Relaxed structures: Cmcm ZrTe5(010) on Fddd TiSi2(111)

3 cells of ZrTe5(010) on 7 of TiSi2(111), with [100] along [3-1-2]; the film is strained by −1.4% and −3.2% in the plane and +1.4% along its normal. The learned potential PET-MAD placed the film on the substrate, for up to three pairs of terminations. DFT then relaxed up to 6 Å on each side of the interface, with the rest of the substrate held and the rest of the film rigid, and the same atoms of each slab alone.

The interface (112 Si, 60 Te, 56 Ti and 12 Zr atoms), relaxed in r2SCAN+rVV10:
240
Lattice="7.1555 9.4581 0 -13.0699 4.729 0 0 0 43.2" pbc="T T F"
Si -10.675 3.969 7.362
Si -5.919 3.969 7.362
Si -1.162 3.969 7.362
Si -9.476 8.698 7.362
Si -4.719 8.698 7.362
Si 0.037 8.698 7.362
Si 4.794 8.698 7.362
Si -4.622 2.034 7.94
Si 0.135 2.034 7.94
Si -8.179 6.763 7.94
Si -3.422 6.763 7.94
Si 1.334 6.763 7.94
Si -6.979 11.492 7.94
Si -2.223 11.492 7.94
Ti -8.252 4.309 8.285
Ti -3.495 4.309 8.285
Ti 1.261 4.309 8.285
Ti -7.052 9.039 8.285
Ti -2.295 9.039 8.285
Ti 2.461 9.039 8.285
Ti -5.852 13.768 8.285
Ti -2.32 1.538 9.085
Ti -10.633 6.267 9.085
Ti -5.877 6.267 9.085
Ti -1.121 6.267 9.085
Ti 3.636 6.267 9.085
Ti -4.678 10.996 9.085
Ti 0.079 10.996 9.085
Si -5.832 3.755 9.696
Si -1.075 3.755 9.696
Si -9.389 8.484 9.696
Si -4.632 8.484 9.696
Si 0.124 8.484 9.696
Si 4.881 8.484 9.696
Si -3.433 13.213 9.696
Si 0.089 0.939 10.427
Si -8.225 5.668 10.427
Si -3.468 5.668 10.427
Si 1.288 5.668 10.427
Si -7.025 10.397 10.427
Si -2.269 10.397 10.427
Si 2.488 10.397 10.427
Si -8.295 3.168 10.699
Si -3.538 3.168 10.699
Si 1.218 3.168 10.699
Si -7.095 7.897 10.699
Si -2.339 7.897 10.699
Si 2.418 7.897 10.699
Si -5.896 12.626 10.699
Si -10.696 5.144 11.673
Si -5.939 5.144 11.673
Si -1.183 5.144 11.673
Si 3.574 5.144 11.673
Si -4.74 9.873 11.673
Si 0.016 9.873 11.673
Si 4.773 9.873 11.673
Ti -5.882 2.582 11.983
Ti -1.125 2.582 11.983
Ti -9.439 7.311 11.983
Ti -4.682 7.311 11.983
Ti 0.074 7.311 11.983
Ti 4.831 7.311 11.983
Ti -3.483 12.04 11.983
Ti -8.272 4.511 12.89
Ti -3.515 4.511 12.89
Ti 1.241 4.511 12.89
Ti -7.072 9.24 12.89
Ti -2.316 9.24 12.89
Ti 2.441 9.24 12.89
Ti -5.873 13.969 12.89
Si -3.495 1.989 13.214
Si 1.262 1.989 13.214
Si -7.052 6.718 13.214
Si -2.295 6.718 13.214
Si 2.461 6.718 13.214
Si -5.852 11.447 13.214
Si -1.096 11.447 13.214
Si -10.629 3.903 14.143
Si -5.873 3.903 14.143
Si -1.116 3.903 14.143
Si -9.43 8.632 14.143
Si -4.673 8.632 14.143
Si 0.083 8.632 14.143
Si 4.84 8.632 14.143
Si -1.179 1.402 14.424
Si -9.492 6.131 14.424
Si -4.736 6.131 14.424
Si 0.021 6.131 14.424
Si -8.293 10.86 14.424
Si -3.536 10.86 14.424
Si 1.22 10.86 14.424
Si -8.313 3.315 15.353
Si -3.557 3.315 15.353
Si 1.2 3.315 15.353
Si -7.114 8.044 15.353
Si -2.357 8.044 15.353
Si 2.399 8.044 15.353
Si -5.914 12.773 15.353
Ti -11.85 5.522 15.677
Ti -7.093 5.522 15.677
Ti -2.337 5.522 15.677
Ti 2.42 5.522 15.677
Ti -5.894 10.251 15.677
Ti -1.137 10.251 15.677
Ti 3.619 10.251 15.677
Ti -5.932 2.722 16.603
Ti -1.18 2.72 16.61
Ti -9.498 7.442 16.606
Ti -4.735 7.447 16.599
Ti 0.01 7.439 16.603
Ti 4.767 7.436 16.595
Ti -3.534 12.167 16.602
Si -9.449 4.896 16.895
Si -4.688 4.911 16.897
Si 0.06 4.898 16.873
Si -8.254 9.625 16.885
Si -3.486 9.627 16.868
Si 1.26 9.628 16.852
Si 6.017 9.621 16.873
Si -3.496 2.136 17.875
Si 1.254 2.126 17.859
Si -7.07 6.891 17.867
Si -2.323 6.904 17.899
Si 2.437 6.87 17.886
Si -5.888 11.605 17.855
Si -1.129 11.633 17.869
Si -11.899 4.336 18.139
Si -7.157 4.386 18.112
Si -2.412 4.394 18.127
Si -5.945 9.096 18.112
Si -1.186 9.145 18.1
Si 3.578 9.079 18.136
Si 2.373 4.339 18.157
Si -1.163 1.486 18.898
Si 0.102 6.233 18.906
Si -9.525 6.25 18.931
Si 1.254 10.95 18.86
Si -8.311 10.973 18.91
Si -3.593 10.991 18.875
Si -4.761 6.275 18.959
Ti -9.525 3.724 19.525
Ti -4.749 3.728 19.455
Ti 0.04 3.708 19.496
Ti -8.323 8.469 19.518
Ti -3.584 8.506 19.549
Ti 5.975 8.46 19.5
Ti 1.238 8.474 19.597
Ti -7.189 5.626 20.32
Ti -11.861 5.686 20.267
Ti 2.375 5.664 20.337
Si -1.17 7.839 20.336
Ti -5.948 10.387 20.274
Ti 3.631 10.37 20.331
Ti -2.482 5.657 20.413
Ti -1.16 10.336 20.366
Si -7.146 3.125 20.544
Si -2.406 3.154 20.475
Si -5.977 7.835 20.459
Si 3.639 7.905 20.533
Si 2.341 3.205 20.642
Si -4.794 12.692 20.612
Si 1.247 10.664 21.194
Si -3.501 10.828 21.202
Si -1.076 1.294 21.252
Si -0.128 5.612 21.257
Si -9.472 6.022 21.296
Si -8.235 10.686 21.269
Si -4.893 5.549 21.36
Te -3.658 7.503 22.392
Te 1.265 7.292 22.481
Te -6.411 4.357 23.009
Te -1.928 4.363 23.087
Te -1.201 9.703 23.184
Te 2.896 10.594 23.254
Te -11.625 4.328 24.496
Zr -1.509 6.976 24.471
Te -9.268 7.475 24.499
Te -6.821 10.613 24.492
Zr -4.18 3.625 24.824
Te 0.606 2.627 24.951
Te 3.053 5.774 25.088
Te 5.38 8.952 25.072
Zr 0.799 9.981 25.141
Te -6.224 7.554 25.211
Te -3.87 10.791 25.219
Te -8.675 4.405 25.393
Te 0.343 5.264 26.065
Te -2.011 2.124 26.201
Te -3.538 8.16 26.264
Te 2.81 8.347 26.361
Te -6.007 5.041 26.587
Te -1.28 11.314 26.658
Te -2.664 5.215 26.797
Zr -10.61 5.999 26.811
Zr -8.15 9.108 26.807
Zr -5.796 12.287 26.812
Te -0.322 8.141 27.023
Te -5.041 2.075 27.188
Te 0.184 0.516 28.49
Te 2.569 3.668 28.49
Te -8.289 6.742 28.49
Te 4.954 6.821 28.49
Te -5.903 9.894 28.49
Te -3.518 13.047 28.49
Te -2.947 2.791 30.588
Te -5.161 4.452 30.592
Te -0.562 5.944 30.588
Te -2.776 7.604 30.592
Te 1.823 9.096 30.588
Te -0.391 10.757 30.592
Te -10.595 5.996 32
Te -8.21 9.148 32
Te -5.825 12.301 32
Zr -5.247 2.047 32.28
Zr -2.861 5.2 32.28
Zr -0.476 8.352 32.28
Te -0.68 1.127 32.648
Te 1.705 4.279 32.648
Te -7.423 6.124 32.642
Te 4.09 7.432 32.648
Te -5.037 9.276 32.642
Te -2.652 12.429 32.642
Te -7.235 3.492 33.875
Te -0.869 3.756 33.875
Te -4.85 6.644 33.875
Te 1.516 6.909 33.875
Te -2.465 9.797 33.875
Te 3.901 10.062 33.875
Zr -11.779 4.415 34.28
Zr -9.394 7.567 34.28
Zr -7.008 10.72 34.28
Te -4.063 3.627 34.558
Te -1.678 6.78 34.558
Te 0.707 9.932 34.558
Te 1.378 2.09 35.975
Te -9.477 5.158 35.973
Te 3.763 5.242 35.975
Te -7.091 8.311 35.973
Te 6.149 8.395 35.975
Te -4.706 11.463 35.973

The strained slab of Cmcm ZrTe5(010) alone (60 Te and 12 Zr atoms), relaxed in r2SCAN+rVV10:
72
Lattice="7.1555 9.4581 0 -13.0699 4.729 0 0 0 25.92" pbc="T T F"
Te -6.379 2.893 6.532
Te -1.79 4.394 6.533
Te -3.994 6.046 6.532
Te 0.595 7.547 6.533
Te -1.609 9.199 6.532
Te 2.98 10.7 6.533
Te -11.818 4.433 7.934
Te -9.433 7.585 7.934
Te -7.047 10.738 7.934
Zr -4.085 3.644 8.236
Zr -1.7 6.796 8.236
Zr 0.685 9.949 8.236
Te 0.465 2.731 8.622
Te -8.634 4.557 8.619
Te 2.851 5.884 8.623
Te -6.249 7.71 8.619
Te 5.235 9.036 8.623
Te -3.864 10.862 8.619
Te -2.1 2.189 9.826
Te -6.071 5.1 9.823
Te 0.286 5.342 9.826
Te -3.686 8.253 9.823
Te 2.671 8.495 9.826
Te -1.3 11.406 9.823
Zr -10.62 6.005 10.209
Zr -8.235 9.158 10.209
Zr -5.85 12.311 10.209
Te -5.284 2.069 10.506
Te -2.898 5.222 10.506
Te -0.513 8.375 10.506
Te 0.151 0.528 11.906
Te 2.536 3.68 11.906
Te -8.321 6.754 11.906
Te 4.921 6.833 11.906
Te -5.936 9.906 11.906
Te -3.551 13.059 11.906
Te -2.98 2.803 14.004
Te -5.194 4.464 14.008
Te -0.595 5.956 14.004
Te -2.809 7.616 14.008
Te 1.791 9.108 14.004
Te -0.424 10.769 14.008
Te -10.628 6.008 15.416
Te -8.243 9.16 15.416
Te -5.858 12.313 15.416
Zr -5.279 2.059 15.696
Zr -2.894 5.212 15.696
Zr -0.509 8.364 15.696
Te -0.713 1.139 16.064
Te 1.672 4.291 16.064
Te -7.455 6.136 16.058
Te 4.057 7.444 16.064
Te -5.07 9.288 16.058
Te -2.685 12.441 16.058
Te -7.268 3.504 17.291
Te -0.902 3.768 17.291
Te -4.883 6.657 17.291
Te 1.483 6.921 17.291
Te -2.498 9.809 17.291
Te 3.868 10.074 17.291
Zr -11.811 4.426 17.696
Zr -9.426 7.579 17.696
Zr -7.041 10.732 17.696
Te -4.096 3.639 17.974
Te -1.711 6.792 17.974
Te 0.674 9.944 17.974
Te 1.345 2.102 19.391
Te -9.509 5.17 19.389
Te 3.731 5.254 19.391
Te -7.124 8.323 19.389
Te 6.116 8.407 19.391
Te -4.739 11.475 19.389
